Relaxed structures: P42/mbc PdSe(100) on Fm-3m Mg2Si(111)

2 cells of PdSe(100) on 9 of Mg2Si(111), with [011] along [10-1]; the film is strained by −0.3% and −4.6% in the plane and +2.8% along its normal. The learned potential PET-MAD placed the film on the substrate, for up to three pairs of terminations. DFT then relaxed up to 6 Å on each side of the interface, with the rest of the substrate held and the rest of the film rigid, and the same atoms of each slab alone.

The interface (126 Mg, 96 Pd, 96 Se and 63 Si atoms), relaxed in r2SCAN+rVV10:
381
Lattice="13.4105 0 0 -6.7053 11.6139 0 0 0 60.48" pbc="T T F"
Mg 0 2.583 6.619
Mg 4.47 2.583 6.619
Mg 8.94 2.583 6.619
Mg -2.235 6.455 6.619
Mg 2.235 6.455 6.619
Mg 6.705 6.455 6.619
Mg -4.47 10.326 6.619
Mg 0 10.326 6.619
Mg 4.47 10.326 6.619
Si 0 0.001 7.297
Si 4.47 0.001 7.297
Si 8.94 0.001 7.297
Si -2.235 3.872 7.297
Si 2.235 3.872 7.297
Si 6.705 3.872 7.297
Si -4.47 7.744 7.297
Si 0 7.744 7.297
Si 4.47 7.744 7.297
Mg 2.236 1.291 8.288
Mg 6.706 1.291 8.288
Mg 11.177 1.291 8.288
Mg 0.001 5.162 8.288
Mg 4.471 5.162 8.288
Mg 8.942 5.162 8.288
Mg -2.234 9.034 8.288
Mg 2.236 9.034 8.288
Mg 6.706 9.034 8.288
Mg 0.001 0 10.068
Mg 4.471 0 10.068
Mg 8.941 0 10.068
Mg -2.234 3.872 10.068
Mg 2.236 3.872 10.068
Mg 6.706 3.872 10.068
Mg -4.469 7.743 10.068
Mg 0.001 7.743 10.068
Mg 4.471 7.743 10.068
Si 2.236 1.291 11
Si 6.706 1.291 11
Si 11.176 1.291 11
Si 0 5.162 11
Si 4.471 5.162 11
Si 8.941 5.162 11
Si -2.235 9.034 11
Si 2.236 9.034 11
Si 6.706 9.034 11
Mg 0 2.581 11.896
Mg 4.47 2.581 11.896
Mg 8.94 2.581 11.896
Mg -2.235 6.452 11.896
Mg 2.235 6.452 11.896
Mg 6.705 6.452 11.896
Mg -4.47 10.323 11.896
Mg 0 10.323 11.896
Mg 4.47 10.323 11.896
Mg 2.235 1.29 13.721
Mg 6.705 1.29 13.721
Mg 11.175 1.29 13.721
Mg 0 5.162 13.721
Mg 4.47 5.162 13.721
Mg 8.94 5.162 13.721
Mg -2.235 9.033 13.721
Mg 2.235 9.033 13.721
Mg 6.705 9.033 13.721
Si 0 2.581 14.634
Si 4.47 2.581 14.634
Si 8.94 2.581 14.634
Si -2.235 6.452 14.634
Si 2.235 6.452 14.634
Si 6.705 6.452 14.634
Si -4.47 10.323 14.634
Si 0 10.323 14.634
Si 4.47 10.323 14.634
Mg 0 0 15.546
Mg 4.47 0 15.546
Mg 8.94 0 15.546
Mg -2.235 3.871 15.546
Mg 2.235 3.871 15.546
Mg 6.705 3.871 15.546
Mg -4.47 7.743 15.546
Mg 0 7.743 15.546
Mg 4.47 7.743 15.546
Mg 0 2.581 17.371
Mg 4.47 2.581 17.371
Mg 8.94 2.581 17.371
Mg -2.235 6.452 17.371
Mg 2.235 6.452 17.371
Mg 6.705 6.452 17.371
Mg -4.47 10.323 17.371
Mg 0 10.323 17.371
Mg 4.47 10.323 17.371
Si 0 0 18.284
Si 4.47 0 18.284
Si 8.94 0 18.284
Si -2.235 3.871 18.284
Si 2.235 3.871 18.284
Si 6.705 3.871 18.284
Si -4.47 7.743 18.284
Si 0 7.743 18.284
Si 4.47 7.743 18.284
Mg 2.235 1.29 19.196
Mg 6.705 1.29 19.196
Mg 11.175 1.29 19.196
Mg 0 5.162 19.196
Mg 4.47 5.162 19.196
Mg 8.94 5.162 19.196
Mg -2.235 9.033 19.196
Mg 2.235 9.033 19.196
Mg 6.705 9.033 19.196
Mg 0 0 21.021
Mg 4.47 0 21.021
Mg 8.94 0 21.021
Mg -2.235 3.871 21.021
Mg 2.235 3.871 21.021
Mg 6.705 3.871 21.021
Mg -4.47 7.743 21.021
Mg 0 7.743 21.021
Mg 4.47 7.743 21.021
Si 2.235 1.29 21.933
Si 6.705 1.29 21.933
Si 11.175 1.29 21.933
Si 0 5.162 21.933
Si 4.47 5.162 21.933
Si 8.94 5.162 21.933
Si -2.235 9.033 21.933
Si 2.235 9.033 21.933
Si 6.705 9.033 21.933
Mg 0 2.581 22.846
Mg 4.47 2.581 22.846
Mg 8.94 2.581 22.846
Mg -2.235 6.452 22.846
Mg 2.235 6.452 22.846
Mg 6.705 6.452 22.846
Mg -4.47 10.323 22.846
Mg 0 10.323 22.846
Mg 4.47 10.323 22.846
Mg 2.235 1.29 24.671
Mg 6.705 1.29 24.671
Mg 11.175 1.29 24.671
Mg 0 5.162 24.671
Mg 4.47 5.162 24.671
Mg 8.94 5.162 24.671
Mg -2.235 9.033 24.671
Mg 2.235 9.033 24.671
Mg 6.705 9.033 24.671
Si 4.471 2.59 25.515
Si 2.208 6.46 25.535
Si 6.723 6.454 25.513
Si -4.489 10.343 25.537
Si -0.022 2.578 25.614
Si 0.033 10.309 25.611
Si 4.487 10.371 25.585
Si 8.957 2.584 25.659
Si -2.216 6.441 25.718
Mg 2.227 3.878 26.438
Mg 4.471 7.762 26.359
Mg 0.008 0.027 26.477
Mg 4.528 0.032 26.451
Mg 6.692 3.885 26.504
Mg 8.931 7.751 26.539
Mg 8.948 0.008 26.572
Mg -2.223 3.854 26.637
Mg 0.01 7.754 26.598
Mg 4.445 2.629 28.244
Mg 6.623 6.521 28.221
Mg -4.315 10.398 28.158
Mg 2.261 6.486 28.265
Mg 4.527 10.347 28.349
Mg 0.085 2.519 28.416
Mg 8.922 2.659 28.503
Mg 0.014 10.286 28.452
Mg -2.29 6.481 28.635
Si 4.443 7.778 28.945
Si 4.511 0.013 29.103
Si 2.296 3.869 29.097
Si 6.602 3.976 29.158
Si 8.783 7.904 29.243
Si 8.906 0.003 29.392
Si 0.108 7.777 29.52
Si -2.186 3.83 29.597
Si -6.569 11.555 29.575
Mg 6.528 1.416 30.036
Mg 0.18 5.152 30.039
Mg 2.506 1.323 30.242
Mg 11.061 1.133 30.267
Mg 4.281 5.338 30.288
Mg 8.623 5.362 30.277
Mg -2.357 9.02 30.263
Mg 2.515 9.081 30.27
Mg 6.374 8.69 30.456
Pd -4.897 10.082 30.595
Pd 5.995 3.812 31.45
Se -0.197 1.363 31.873
Pd 11.328 3.041 32.015
Se 3.123 6.982 32.008
Pd 0.87 8.12 32.018
Se 4.801 10.186 32.021
Pd 2.635 11.312 31.99
Se -2.681 6.967 32.234
Se 7.437 1.145 32.343
Se 9.057 3.853 32.315
Se 1.318 4.357 32.296
Se -1.056 9.584 32.317
Pd -0.822 5.46 32.497
Pd 2.012 2.063 32.664
Pd 5.224 0.303 32.755
Pd 8.541 6.186 32.832
Pd 5.28 7.905 32.751
Se -3.87 11.383 33.004
Se 4.386 2.575 33.12
Se 7.665 8.475 33.114
Se 6.168 5.667 33.172
Pd 6.053 11.413 33.728
Pd 2.66 5.555 33.888
Pd -2.205 8.441 34.137
Pd 7.919 2.672 34.185
Se 11.258 2.767 34.632
Se 1.175 8.567 34.603
Se 2.723 11.293 34.602
Se -0.639 5.455 34.915
Pd 0.367 10.861 35.079
Pd 10.399 5.04 35.167
Pd 3.476 9.072 35.244
Pd 0.12 3.208 35.41
Pd -3.95 11.396 35.544
Se 0.573 0.859 35.575
Pd 4.436 2.72 35.584
Pd 6.076 5.612 35.607
Se 3.912 6.727 35.631
Pd 7.73 8.546 35.579
Se 5.71 9.908 35.635
Se 2.376 4.012 35.738
Se 6.543 1.493 35.784
Se 8.181 4.407 35.814
Se -3.563 7.302 35.787
Se -1.837 10.19 35.784
Pd 10.132 1.355 36.294
Pd 0.128 7.191 36.362
Pd 2.681 5.705 37.465
Pd 6.034 11.512 37.465
Se 4.612 2.67 38.024
Se 6.274 5.545 38.035
Se 7.965 8.477 38.024
Se -3.784 11.352 38.035
Se 8.899 0.342 38.188
Pd 6.715 1.442 38.219
Se 10.426 2.962 38.19
Pd 8.378 4.307 38.225
Se -1.159 6.149 38.188
Pd -3.343 7.249 38.219
Se 0.368 8.769 38.19
Pd -1.68 10.114 38.225
Pd -0.735 3.793 38.509
Pd 2.617 9.6 38.509
Pd 2.404 1.991 38.641
Pd 5.756 7.798 38.641
Se 0.042 1.562 39.106
Se 1.591 4.249 39.103
Se 3.395 7.369 39.106
Se 4.944 10.056 39.103
Pd 4.99 4.353 39.703
Pd -5.068 10.16 39.703
Pd 10.019 1.448 40.087
Pd -0.038 7.255 40.087
Se 6.62 1.347 40.687
Se 8.419 4.463 40.686
Se -3.438 7.154 40.687
Se -1.639 10.27 40.686
Pd -2.632 4.895 41.152
Pd 0.721 10.702 41.152
Pd 4.295 0.89 41.285
Pd 7.648 6.697 41.285
Se 2.043 0.06 41.601
Pd -0.003 1.406 41.566
Se 3.87 3.247 41.602
Pd 1.684 4.343 41.573
Se 5.396 5.867 41.601
Pd 3.349 7.213 41.566
Se 7.223 9.053 41.602
Pd 5.037 10.15 41.573
Se 11.304 2.641 41.754
Se -0.419 5.569 41.761
Se 1.246 8.448 41.754
Se 2.934 11.376 41.761
Pd 7.705 2.802 42.33
Pd -2.353 8.609 42.33
Pd 5.104 4.288 43.454
Pd -4.954 10.095 43.454
Se -0.182 1.518 44.01
Se 1.508 4.451 44.021
Se 3.171 7.325 44.01
Se 4.861 10.258 44.021
Se 7.414 1.223 44.182
Pd 11.128 2.753 44.204
Se 8.94 3.847 44.177
Pd -0.595 5.689 44.209
Se -2.644 7.03 44.182
Pd 1.07 8.56 44.204
Se -1.118 9.654 44.177
Pd 2.757 11.495 44.209
Pd 5.163 0.393 44.494
Pd 8.515 6.2 44.494
Pd 2.025 2.199 44.633
Pd 5.378 8.006 44.633
Se 4.39 2.628 45.093
Se 6.192 5.749 45.091
Se 7.743 8.435 45.093
Se -3.866 11.556 45.091
Pd 2.786 5.644 45.694
Pd 6.138 11.451 45.694
Pd 7.816 2.74 46.073
Pd -2.242 8.547 46.073
Se 11.218 2.844 46.674
Se -0.638 5.534 46.669
Se 1.16 8.651 46.674
Se 2.715 11.341 46.669
Pd 10.41 5.102 47.133
Pd 0.353 10.909 47.133
Pd 0.131 3.3 47.272
Pd 3.483 9.107 47.272
Se 0.558 0.945 47.588
Pd 4.433 2.785 47.554
Se 2.385 4.127 47.585
Pd 6.098 5.655 47.56
Se 3.91 6.752 47.588
Pd 7.786 8.592 47.554
Se 5.737 9.934 47.585
Pd -3.96 11.462 47.56
Se 6.535 1.548 47.743
Se -3.522 7.355 47.743
Se 8.2 4.423 47.756
Se -1.857 10.23 47.756
Pd 10.135 1.383 48.312
Pd 0.077 7.19 48.312
Pd 2.658 5.719 49.381
Pd 6.01 11.526 49.381
Se 4.628 2.723 50.019
Se 6.242 5.511 50.025
Se 7.98 8.53 50.019
Se -3.816 11.318 50.025
Se 8.882 0.356 50.136
Se 10.406 2.984 50.139
Se -1.176 6.162 50.136
Se 0.348 8.791 50.139
Pd 6.712 1.495 50.21
Pd 8.339 4.301 50.22
Pd -3.346 7.302 50.21
Pd -1.719 10.108 50.22
Pd -0.762 3.809 50.378
Pd 2.59 9.616 50.378
Pd 2.446 1.971 50.634
Pd 5.799 7.778 50.634
Se 0.033 1.593 50.94
Se 1.556 4.247 50.933
Se 3.386 7.399 50.94
Se 4.909 10.054 50.933
Pd 4.852 4.45 51.768
Pd -5.206 10.257 51.768
Pd 10.276 1.304 51.931
Pd 0.218 7.111 51.931
Se 6.425 1.476 52.657
Se 8.206 4.555 52.668
Se -3.633 7.283 52.657
Se -1.852 10.362 52.668
Pd 3.911 1.112 53.071
Pd -2.853 5.016 53.124
Pd 7.264 6.919 53.071
Pd 0.5 10.823 53.124
Pd -0.398 1.427 53.294
Pd 1.487 4.685 53.293
Pd 2.955 7.234 53.294
Pd 4.839 10.492 53.293
Se 1.713 0.28 53.619
Se 3.54 3.436 53.609
Se 5.065 6.086 53.619
Se 6.892 9.242 53.609
Pd 8.506 2.322 53.68
Pd -1.552 8.129 53.68
Se 10.987 2.75 53.893
Se -0.674 5.771 53.892
Se 0.929 8.557 53.893
Se 2.679 11.578 53.892

The strained slab of P42/mbc PdSe(100) alone (96 Pd and 96 Se atoms), relaxed in r2SCAN+rVV10:
192
Lattice="13.4105 0 0 -6.7053 11.6139 0 0 0 35.84" pbc="T T F"
Se 7.231 1.333 6.99
Se -0.464 1.732 7.033
Se 8.823 4.096 7
Se 1.276 4.744 7.034
Se -2.838 7.129 6.994
Se 2.872 7.539 7.03
Se -1.239 9.888 6.995
Se 4.622 10.565 7.03
Pd 6.41 3.643 7.231
Pd -3.65 9.446 7.231
Pd 9.389 0.275 7.571
Pd 10.848 2.789 7.57
Pd -0.691 6.03 7.564
Pd 0.756 8.551 7.578
Pd 1.745 2.463 7.672
Pd 5.078 8.281 7.675
Pd 5.073 0.54 7.796
Pd 8.404 6.36 7.795
Se 2.694 0.106 8.126
Se 4.258 2.818 8.119
Se 6.027 5.921 8.124
Se 7.593 8.639 8.117
Pd 2.674 5.799 8.738
Pd 6.028 11.608 8.738
Pd 8.219 2.601 9.061
Pd -1.848 8.389 9.06
Se 11.313 2.92 9.877
Se -0.586 5.552 9.868
Se 1.253 8.732 9.872
Se 2.761 11.359 9.862
Pd 0.361 10.991 10.048
Pd -2.988 5.182 10.055
Pd 0.248 3.326 10.325
Pd 3.597 9.135 10.318
Se 0.622 0.975 10.607
Pd 4.506 2.887 10.559
Se 2.469 4.187 10.605
Pd 6.109 5.67 10.566
Se 3.969 6.785 10.607
Pd 7.849 8.694 10.558
Se 5.817 9.998 10.607
Pd -3.943 11.469 10.567
Se 6.627 1.651 10.726
Se 8.231 4.437 10.732
Se -3.44 7.456 10.725
Se -1.824 10.234 10.733
Pd 10.192 1.441 11.374
Pd 0.137 7.252 11.374
Pd 2.726 5.774 12.453
Pd 6.079 11.581 12.453
Se 4.657 2.739 13.013
Se 6.319 5.614 13.023
Se 8.009 8.546 13.013
Se -3.739 11.421 13.023
Se 8.944 0.411 13.177
Pd 6.76 1.511 13.208
Se 10.471 3.031 13.178
Pd 8.423 4.376 13.213
Se -1.114 6.218 13.177
Pd -3.298 7.318 13.208
Se 0.413 8.838 13.178
Pd -1.635 10.183 13.213
Pd -0.69 3.862 13.498
Pd 2.662 9.669 13.498
Pd 2.449 2.06 13.629
Pd 5.801 7.867 13.629
Se 0.087 1.631 14.095
Se 1.636 4.319 14.091
Se 3.44 7.438 14.095
Se 4.989 10.126 14.091
Pd 5.035 4.423 14.692
Pd -5.023 10.229 14.692
Pd 10.064 1.517 15.075
Pd 0.006 7.324 15.075
Se 6.665 1.416 15.675
Se 8.464 4.532 15.675
Se -3.393 7.223 15.675
Se -1.594 10.339 15.675
Pd -2.587 4.964 16.14
Pd 0.766 10.771 16.14
Pd 4.34 0.959 16.274
Pd 7.693 6.766 16.274
Se 2.088 0.129 16.589
Pd 0.042 1.476 16.555
Se 3.915 3.316 16.59
Pd 1.729 4.412 16.561
Se 5.441 5.936 16.589
Pd 3.394 7.282 16.555
Se 7.267 9.123 16.59
Pd 5.082 10.219 16.561
Se 11.349 2.71 16.742
Se 1.291 8.517 16.742
Se -0.374 5.638 16.75
Se 2.979 11.445 16.75
Pd 7.75 2.872 17.318
Pd -2.308 8.678 17.318
Pd 5.149 4.357 18.443
Pd -4.909 10.164 18.443
Se -0.137 1.587 18.999
Se 1.553 4.52 19.009
Se 3.216 7.394 18.999
Se 4.906 10.327 19.009
Se 7.459 1.292 19.17
Pd 11.173 2.822 19.193
Se 8.985 3.916 19.166
Pd -0.55 5.758 19.197
Se -2.599 7.099 19.17
Pd 1.115 8.629 19.193
Se -1.073 9.723 19.166
Pd 2.802 11.565 19.197
Pd 5.208 0.462 19.482
Pd 8.56 6.269 19.482
Pd 2.07 2.268 19.621
Pd 5.423 8.075 19.621
Se 2.884 0.011 20.079
Se 4.435 2.697 20.081
Se 6.237 5.818 20.079
Se 7.788 8.504 20.081
Pd 2.831 5.713 20.683
Pd 6.183 11.52 20.683
Pd 7.861 2.809 21.061
Pd -2.197 8.616 21.061
Se 11.263 2.913 21.663
Se -0.593 5.603 21.657
Se 1.205 8.72 21.663
Se 2.76 11.41 21.657
Pd -2.955 5.171 22.122
Pd 0.398 10.978 22.122
Pd 0.176 3.37 22.26
Pd 3.528 9.177 22.26
Pd 4.478 2.854 22.542
Pd 6.142 5.724 22.549
Pd 7.831 8.661 22.542
Pd -3.915 11.531 22.549
Se 0.603 1.014 22.576
Se 2.43 4.196 22.574
Se 3.955 6.821 22.576
Se 5.782 10.003 22.574
Se 6.58 1.617 22.732
Se 8.245 4.492 22.745
Se -3.477 7.424 22.732
Se -1.812 10.299 22.745
Pd 10.18 1.452 23.301
Pd 0.122 7.259 23.301
Pd 2.702 5.788 24.37
Pd 6.055 11.595 24.37
Se 4.673 2.792 25.007
Se 6.287 5.58 25.014
Se 8.025 8.599 25.007
Se -3.771 11.387 25.014
Se 8.927 0.425 25.124
Se 10.451 3.053 25.127
Se -1.131 6.232 25.124
Se 0.393 8.861 25.127
Pd 6.757 1.564 25.199
Pd 8.384 4.37 25.208
Pd -3.301 7.371 25.199
Pd -1.674 10.178 25.208
Pd -0.718 3.878 25.366
Pd 2.635 9.685 25.366
Pd 2.491 2.04 25.622
Pd 5.843 7.847 25.622
Se 0.078 1.662 25.928
Se 1.601 4.316 25.921
Se 3.431 7.469 25.928
Se 4.954 10.123 25.921
Pd 4.897 4.519 26.757
Pd -5.161 10.326 26.757
Pd 10.321 1.373 26.919
Pd 0.263 7.18 26.919
Se 6.469 1.545 27.646
Se -3.588 7.352 27.646
Se 8.251 4.624 27.657
Se -1.807 10.431 27.657
Pd 3.956 1.181 28.059
Pd -2.808 5.085 28.113
Pd 7.309 6.988 28.059
Pd 0.545 10.892 28.113
Pd -0.353 1.496 28.283
Pd 1.532 4.754 28.281
Pd 3 7.303 28.283
Pd 4.884 10.561 28.281
Se 1.758 0.349 28.608
Se 3.584 3.505 28.597
Se 5.11 6.155 28.608
Se 6.937 9.312 28.597
Pd 8.55 2.391 28.668
Pd -1.507 8.198 28.668
Se 9.429 0.033 28.88
Se 11.032 2.819 28.882
Se -0.629 5.84 28.88
Se 0.974 8.626 28.882
